Relaxed structures: P-6m2 TaN(11-20) on Fm-3m ZrO2(110)

5 cells of TaN(11-20) on 4 of ZrO2(110), with [1-100] along [001]; the film is strained by +0.1% and −0.2% in the plane and +0.1% along its normal. The learned potential PET-MAD placed the film on the substrate, for up to three pairs of terminations. DFT then relaxed up to 6 Å on each side of the interface, with the rest of the substrate held and the rest of the film rigid, and the same atoms of each slab alone.

The interface (40 N, 88 O, 40 Ta and 44 Zr atoms), relaxed in r2SCAN+rVV10:
212
Lattice="0 5.0807 0 -14.3704 0 0 0 0 43.2" pbc="T T F"
O -12.574 1.227 6.579
O -8.981 1.227 6.579
O -5.389 1.227 6.579
O -1.796 1.227 6.579
O -12.575 3.863 6.578
O -8.982 3.863 6.578
O -5.389 3.863 6.578
O -1.797 3.863 6.578
Zr -10.777 5.079 6.842
Zr -7.184 5.079 6.842
Zr -3.592 5.079 6.842
Zr 0.001 5.079 6.842
Zr -12.572 2.539 8.232
Zr -8.98 2.539 8.232
Zr -5.387 2.539 8.232
Zr -1.795 2.539 8.232
O -10.777 1.272 8.415
O -7.184 1.272 8.415
O -3.592 1.272 8.415
O 0.001 1.272 8.415
O -14.369 3.796 8.414
O -10.776 3.796 8.414
O -7.184 3.796 8.414
O -3.591 3.796 8.414
O -12.573 1.271 10.209
O -8.981 1.271 10.209
O -5.388 1.271 10.209
O -1.795 1.271 10.209
O -12.574 3.819 10.209
O -8.981 3.819 10.209
O -5.389 3.819 10.209
O -1.796 3.819 10.209
Zr -10.778 0 10.282
Zr -7.186 0 10.282
Zr -3.593 0 10.282
Zr 0 0 10.282
O -10.778 1.27 11.997
O -7.185 1.27 11.997
O -3.593 1.27 11.997
O 0 1.27 11.997
Zr -12.574 2.54 11.997
Zr -8.982 2.54 11.997
Zr -5.389 2.54 11.997
Zr -1.796 2.54 11.997
O -10.778 3.811 11.997
O -7.185 3.811 11.997
O -3.593 3.811 11.997
O 0 3.811 11.997
Zr -10.778 0 13.793
Zr -7.185 0 13.793
Zr -3.593 0 13.793
Zr 0 0 13.793
O -12.574 1.27 13.793
O -8.982 1.27 13.793
O -5.389 1.27 13.793
O -1.796 1.27 13.793
O -12.574 3.811 13.793
O -8.982 3.811 13.793
O -5.389 3.811 13.793
O -1.796 3.811 13.793
O -10.778 1.27 15.59
O -7.185 1.27 15.59
O -3.593 1.27 15.59
O 0 1.27 15.59
Zr -12.574 2.54 15.59
Zr -8.982 2.54 15.59
Zr -5.389 2.54 15.59
Zr -1.796 2.54 15.59
O -10.778 3.811 15.59
O -7.185 3.811 15.59
O -3.593 3.811 15.59
O 0 3.811 15.59
Zr -10.778 0 17.386
Zr -7.185 0 17.386
Zr -3.593 0 17.386
Zr 0 0 17.386
O -12.574 1.27 17.386
O -8.982 1.27 17.386
O -5.389 1.27 17.386
O -1.796 1.27 17.386
O -12.574 3.811 17.386
O -8.982 3.811 17.386
O -5.389 3.811 17.386
O -1.796 3.811 17.386
O -10.778 1.27 19.183
O -7.185 1.27 19.183
O -3.593 1.27 19.183
O 0 1.27 19.183
Zr -12.574 2.54 19.183
Zr -8.982 2.54 19.183
Zr -5.389 2.54 19.183
Zr -1.796 2.54 19.183
O -10.778 3.811 19.183
O -7.185 3.811 19.183
O -3.593 3.811 19.183
O 0 3.811 19.183
O -1.813 1.274 20.834
O -12.645 1.227 20.893
O -12.571 3.82 20.948
Zr -0.013 5.05 20.945
Zr -10.725 0.052 21.006
O -8.816 1.207 21.005
O -5.329 3.725 21.024
O -1.854 3.785 21
Zr -7.222 4.993 20.981
Zr -3.604 5.066 20.993
O -9.046 3.758 21.051
O -5.437 1.212 21.199
O -10.791 1.648 22.294
O -14.364 1.299 22.574
Zr -1.828 2.409 22.634
Zr -12.6 2.523 22.594
O -2.869 0.578 22.85
O -7.17 3.966 22.837
Zr -5.613 2.508 22.917
O -0.019 3.864 22.869
Zr -9.101 2.633 23.002
O -10.926 4.088 23.006
O -3.678 3.244 23.176
O -7.472 1.464 23.327
O -5.169 0.785 24.01
Zr -0.045 0.302 24.454
O -12.717 1.616 24.481
O -9.966 1.631 24.579
O -1.368 1.917 24.563
Zr -3.584 4.811 24.783
Zr -7.026 0.025 24.852
Zr -10.997 5.009 24.913
O -8.608 3.606 25.047
O -5.745 3.346 25.077
O -12.941 4.198 25.273
O -1.567 4.341 25.365
Ta -12.816 2.559 26.41
Ta -1.577 2.6 26.418
Ta -10.029 2.605 26.469
Ta -7.205 2.63 26.543
N -8.481 0.99 26.555
N -5.855 0.989 26.574
N -14.365 1.063 26.608
N -3.003 1.056 26.581
Ta -4.371 2.602 26.579
N -11.472 1.028 26.716
N -0.022 3.536 27.847
Ta -12.959 0.14 27.942
Ta -10.054 0.106 27.923
Ta -4.34 0.099 27.923
Ta -1.452 0.145 27.887
N -11.529 3.487 27.935
N -8.637 3.495 27.949
N -2.892 3.492 27.95
Ta -7.196 0.117 27.954
N -5.775 3.491 27.974
N -11.523 0.946 29.419
N -2.878 0.944 29.398
N -0.028 0.948 29.383
N -8.642 0.954 29.429
N -5.76 0.951 29.433
Ta -10.081 2.649 29.411
Ta -4.325 2.648 29.432
Ta -12.956 2.655 29.395
Ta -7.205 2.652 29.43
Ta -1.453 2.654 29.391
Ta -12.954 0.106 30.867
Ta -10.08 0.106 30.87
Ta -7.203 0.11 30.881
Ta -4.326 0.107 30.873
Ta -1.455 0.107 30.859
N -11.523 3.493 30.875
N -8.644 3.498 30.884
N -5.765 3.499 30.889
N -2.882 3.494 30.875
N -0.02 3.498 30.864
N -11.516 0.959 32.341
N -8.642 0.959 32.341
N -5.768 0.959 32.341
N -2.894 0.959 32.341
N -0.02 0.959 32.341
Ta -12.951 2.642 32.346
Ta -10.077 2.642 32.346
Ta -7.203 2.642 32.346
Ta -4.329 2.642 32.346
Ta -1.455 2.642 32.346
Ta -12.95 0.1 33.798
Ta -10.076 0.1 33.798
Ta -7.202 0.1 33.798
Ta -4.328 0.1 33.798
Ta -1.454 0.1 33.798
N -11.516 3.486 33.782
N -8.642 3.486 33.782
N -5.768 3.486 33.782
N -2.894 3.486 33.782
N -0.02 3.486 33.782
N -11.514 0.946 35.291
N -8.64 0.946 35.291
N -5.766 0.946 35.291
N -2.892 0.946 35.291
N -0.018 0.946 35.291
Ta -12.947 2.65 35.314
Ta -10.073 2.65 35.314
Ta -7.199 2.65 35.314
Ta -4.325 2.65 35.314
Ta -1.451 2.65 35.314
N -11.511 3.577 36.595
N -8.637 3.577 36.595
N -5.763 3.577 36.595
N -2.889 3.577 36.595
N -0.014 3.577 36.595
Ta -12.948 5.055 36.641
Ta -10.074 5.055 36.641
Ta -7.2 5.055 36.641
Ta -4.326 5.055 36.641
Ta -1.452 5.055 36.641

The strained slab of P-6m2 TaN(11-20) alone (40 N and 40 Ta atoms), relaxed in r2SCAN+rVV10:
80
Lattice="0 5.0807 0 -14.3704 0 0 0 0 24" pbc="T T F"
N -14.334 1.016 7.019
N -11.46 1.016 7.019
N -8.586 1.016 7.019
N -5.712 1.016 7.019
N -2.838 1.016 7.019
Ta -12.897 2.483 6.951
Ta -10.023 2.483 6.951
Ta -7.149 2.483 6.951
Ta -4.275 2.483 6.951
Ta -1.401 2.483 6.951
Ta -12.897 0.06 8.3
Ta -10.023 0.06 8.3
Ta -7.149 0.06 8.3
Ta -4.275 0.06 8.3
Ta -1.401 0.06 8.3
N -14.334 3.456 8.307
N -11.46 3.456 8.307
N -8.586 3.456 8.307
N -5.712 3.456 8.307
N -2.838 3.456 8.307
N -14.334 0.882 9.807
N -11.46 0.882 9.807
N -8.586 0.882 9.807
N -5.712 0.882 9.807
N -2.838 0.882 9.807
Ta -12.897 2.587 9.799
Ta -10.023 2.587 9.799
Ta -7.149 2.587 9.799
Ta -4.275 2.587 9.799
Ta -1.401 2.587 9.799
Ta -12.897 0.041 11.259
Ta -10.023 0.041 11.259
Ta -7.149 0.041 11.259
Ta -4.275 0.041 11.259
Ta -1.401 0.041 11.259
N -14.334 3.432 11.27
N -11.46 3.432 11.27
N -8.586 3.432 11.27
N -5.712 3.432 11.27
N -2.838 3.432 11.27
N -14.336 0.896 12.733
N -11.462 0.896 12.733
N -8.588 0.896 12.733
N -5.713 0.896 12.733
N -2.839 0.896 12.733
Ta -12.896 2.579 12.737
Ta -10.022 2.579 12.737
Ta -7.148 2.579 12.737
Ta -4.274 2.579 12.737
Ta -1.4 2.579 12.737
Ta -12.895 0.036 14.19
Ta -10.021 0.036 14.19
Ta -7.147 0.036 14.19
Ta -4.273 0.036 14.19
Ta -1.399 0.036 14.19
N -14.335 3.423 14.173
N -11.461 3.423 14.173
N -8.587 3.423 14.173
N -5.713 3.423 14.173
N -2.839 3.423 14.173
N -14.333 0.883 15.683
N -11.459 0.883 15.683
N -8.585 0.883 15.683
N -5.711 0.883 15.683
N -2.837 0.883 15.683
Ta -12.893 2.587 15.705
Ta -10.019 2.587 15.705
Ta -7.145 2.587 15.705
Ta -4.271 2.587 15.705
Ta -1.396 2.587 15.705
N -14.33 3.514 16.987
N -11.456 3.514 16.987
N -8.582 3.514 16.987
N -5.708 3.514 16.987
N -2.834 3.514 16.987
Ta -12.893 4.992 17.032
Ta -10.02 4.992 17.032
Ta -7.145 4.992 17.032
Ta -4.271 4.992 17.032
Ta -1.397 4.992 17.032
